Relaxed structures: Pnma MoO3(100) on Fm-3m HgF2(110)

3 cells of MoO3(100) on 2 of HgF2(110), with [001] along [1-10]; the film is strained by +0.4% and +0.2% in the plane and +0.0% along its normal. The learned potential PET-MAD placed the film on the substrate, for up to three pairs of terminations. DFT then relaxed up to 6 Å on each side of the interface, with the rest of the substrate held and the rest of the film rigid, and the same atoms of each slab alone.

The interface (48 F, 24 Hg, 18 Mo and 54 O atoms), relaxed in r2SCAN+rVV10:
144
Lattice="3.9174 0 0 0 11.08 0 0 0 57.6" pbc="T T F"
F 0.389 1.44 6.762
F 3.524 4.096 6.77
F 0.389 6.98 6.762
F 3.524 9.636 6.77
Hg 1.958 2.766 6.881
Hg 1.958 8.306 6.881
Hg 3.913 5.534 8.816
Hg 3.913 11.074 8.816
F 2.149 1.333 8.889
F 1.766 4.19 8.895
F 2.149 6.873 8.889
F 1.766 9.73 8.895
F 0.07 1.396 10.846
Hg 1.96 2.77 10.85
F 3.846 4.145 10.848
F 0.07 6.936 10.846
Hg 1.96 8.31 10.85
F 3.846 9.685 10.848
Hg 0 0 12.8
F 1.959 1.385 12.8
F 1.959 4.155 12.8
Hg 0 5.54 12.8
F 1.959 6.925 12.8
F 1.959 9.695 12.8
F 0 1.385 14.758
Hg 1.959 2.77 14.758
F 0 4.155 14.758
F 0 6.925 14.758
Hg 1.959 8.31 14.758
F 0 9.695 14.758
Hg 0 0 16.717
F 1.959 1.385 16.717
F 1.959 4.155 16.717
Hg 0 5.54 16.717
F 1.959 6.925 16.717
F 1.959 9.695 16.717
F 0 1.385 18.676
Hg 1.959 2.77 18.676
F 0 4.155 18.676
F 0 6.925 18.676
Hg 1.959 8.31 18.676
F 0 9.695 18.676
Hg 0 0 20.634
F 1.959 1.385 20.634
F 1.959 4.155 20.634
Hg 0 5.54 20.634
F 1.959 6.925 20.634
F 1.959 9.695 20.634
F 0 1.385 22.593
Hg 1.959 2.77 22.593
F 0 4.155 22.593
F 0 6.925 22.593
Hg 1.959 8.31 22.593
F 0 9.695 22.593
Hg 0.004 0.01 24.521
F 2.035 1.386 24.545
Hg 0.001 5.539 24.528
F 1.884 6.931 24.55
F 1.891 9.698 24.544
F 2.034 4.157 24.552
F 3.744 9.662 26.45
F 0.181 1.444 26.46
F 0.182 4.119 26.476
F 3.741 6.975 26.458
Hg 1.793 8.317 26.545
Hg 2.133 2.778 26.563
Hg 0.015 0.017 28.36
Hg 0.018 5.548 28.378
F 1.652 6.862 28.495
F 1.653 9.777 28.488
F 2.299 1.336 28.554
F 2.306 4.244 28.552
O 3.758 2.87 30.845
O 3.734 6.561 30.876
O 3.737 10.251 30.88
Mo 3.577 2.869 32.498
Mo 3.557 6.561 32.536
Mo 3.557 10.256 32.54
O 1.841 2.868 32.712
O 1.826 6.563 32.74
O 1.827 10.254 32.742
O 3.866 1.021 33.051
O 3.866 4.715 33.05
O 3.86 8.408 33.065
O 3.877 2.868 34.873
O 3.875 6.561 34.871
O 3.875 10.256 34.869
O 1.992 1.022 35.184
O 1.993 4.713 35.184
O 1.993 8.408 35.188
Mo 0.263 1.026 35.399
Mo 0.264 4.711 35.399
Mo 0.264 8.408 35.4
O 0.088 1.021 37.062
O 0.088 4.715 37.062
O 0.088 8.408 37.062
O 2.037 2.876 37.652
O 2.037 6.569 37.652
O 2.037 10.262 37.652
Mo 2.211 2.893 39.318
Mo 2.211 6.586 39.318
Mo 2.211 10.28 39.318
O 0.021 2.938 39.535
O 0.021 6.632 39.535
O 0.021 10.325 39.535
O 1.909 1.063 39.842
O 1.909 4.756 39.842
O 1.909 8.45 39.842
O 1.906 2.897 41.663
O 1.906 6.59 41.663
O 1.906 10.284 41.663
O 3.794 1.032 41.978
O 3.794 4.725 41.978
O 3.794 8.419 41.978
Mo 1.604 1.058 42.19
Mo 1.604 4.751 42.19
Mo 1.604 8.445 42.19
O 1.773 1.067 43.855
O 1.773 4.761 43.855
O 1.773 8.454 43.855
O 3.724 2.926 44.474
O 3.724 6.62 44.474
O 3.724 10.313 44.474
Mo 3.558 2.924 46.138
Mo 3.558 6.618 46.138
Mo 3.558 10.311 46.138
O 1.83 2.922 46.361
O 1.83 6.615 46.361
O 1.83 10.309 46.361
O 3.858 1.076 46.662
O 3.858 4.769 46.662
O 3.858 8.462 46.662
O 3.851 2.922 48.49
O 3.851 6.616 48.49
O 3.851 10.309 48.49
O 1.966 1.075 48.819
O 1.966 4.769 48.819
O 1.966 8.462 48.819
Mo 0.232 1.073 49.028
Mo 0.232 4.766 49.028
Mo 0.232 8.459 49.028
O 0.053 1.075 50.684
O 0.053 4.768 50.684
O 0.053 8.462 50.684

The strained slab of Pnma MoO3(100) alone (18 Mo and 54 O atoms), relaxed in r2SCAN+rVV10:
72
Lattice="3.9174 0 0 0 11.08 0 0 0 33.6" pbc="T T F"
O 3.765 2.872 6.953
O 3.764 6.565 6.953
O 3.764 10.258 6.953
Mo 3.589 2.872 8.609
Mo 3.589 6.565 8.609
Mo 3.589 10.258 8.609
O 1.855 2.873 8.823
O 1.855 6.566 8.822
O 1.855 10.26 8.822
O 3.89 1.026 9.14
O 3.89 4.72 9.14
O 3.89 8.413 9.14
O 3.902 2.872 10.961
O 3.902 6.565 10.962
O 3.902 10.259 10.962
O 2.017 1.026 11.272
O 2.017 4.719 11.272
O 2.017 8.412 11.272
Mo 0.288 1.025 11.487
Mo 0.288 4.718 11.487
Mo 0.288 8.412 11.487
O 0.113 1.025 13.149
O 0.113 4.718 13.149
O 0.113 8.411 13.149
O 2.063 2.879 13.739
O 2.063 6.573 13.739
O 2.063 10.266 13.739
Mo 2.236 2.897 15.405
Mo 2.236 6.59 15.405
Mo 2.236 10.283 15.405
O 0.046 2.942 15.621
O 0.046 6.635 15.621
O 0.046 10.328 15.621
O 1.934 1.066 15.928
O 1.934 4.76 15.928
O 1.934 8.453 15.928
O 1.931 2.9 17.749
O 1.931 6.594 17.749
O 1.931 10.287 17.749
O 3.819 1.035 18.064
O 3.819 4.729 18.064
O 3.819 8.422 18.064
Mo 1.629 1.062 18.276
Mo 1.629 4.755 18.276
Mo 1.629 8.448 18.276
O 1.798 1.071 19.942
O 1.798 4.764 19.942
O 1.798 8.457 19.942
O 3.749 2.93 20.56
O 3.749 6.623 20.56
O 3.749 10.316 20.56
Mo 3.583 2.928 22.224
Mo 3.583 6.621 22.224
Mo 3.583 10.314 22.224
O 1.855 2.925 22.447
O 1.855 6.619 22.447
O 1.855 10.312 22.447
O 3.883 1.079 22.748
O 3.883 4.772 22.748
O 3.883 8.466 22.748
O 3.876 2.926 24.576
O 3.876 6.619 24.576
O 3.876 10.312 24.576
O 1.991 1.079 24.905
O 1.991 4.772 24.905
O 1.991 8.465 24.905
Mo 0.257 1.076 25.115
Mo 0.257 4.769 25.115
Mo 0.257 8.463 25.115
O 0.078 1.079 26.771
O 0.078 4.772 26.771
O 0.078 8.465 26.771
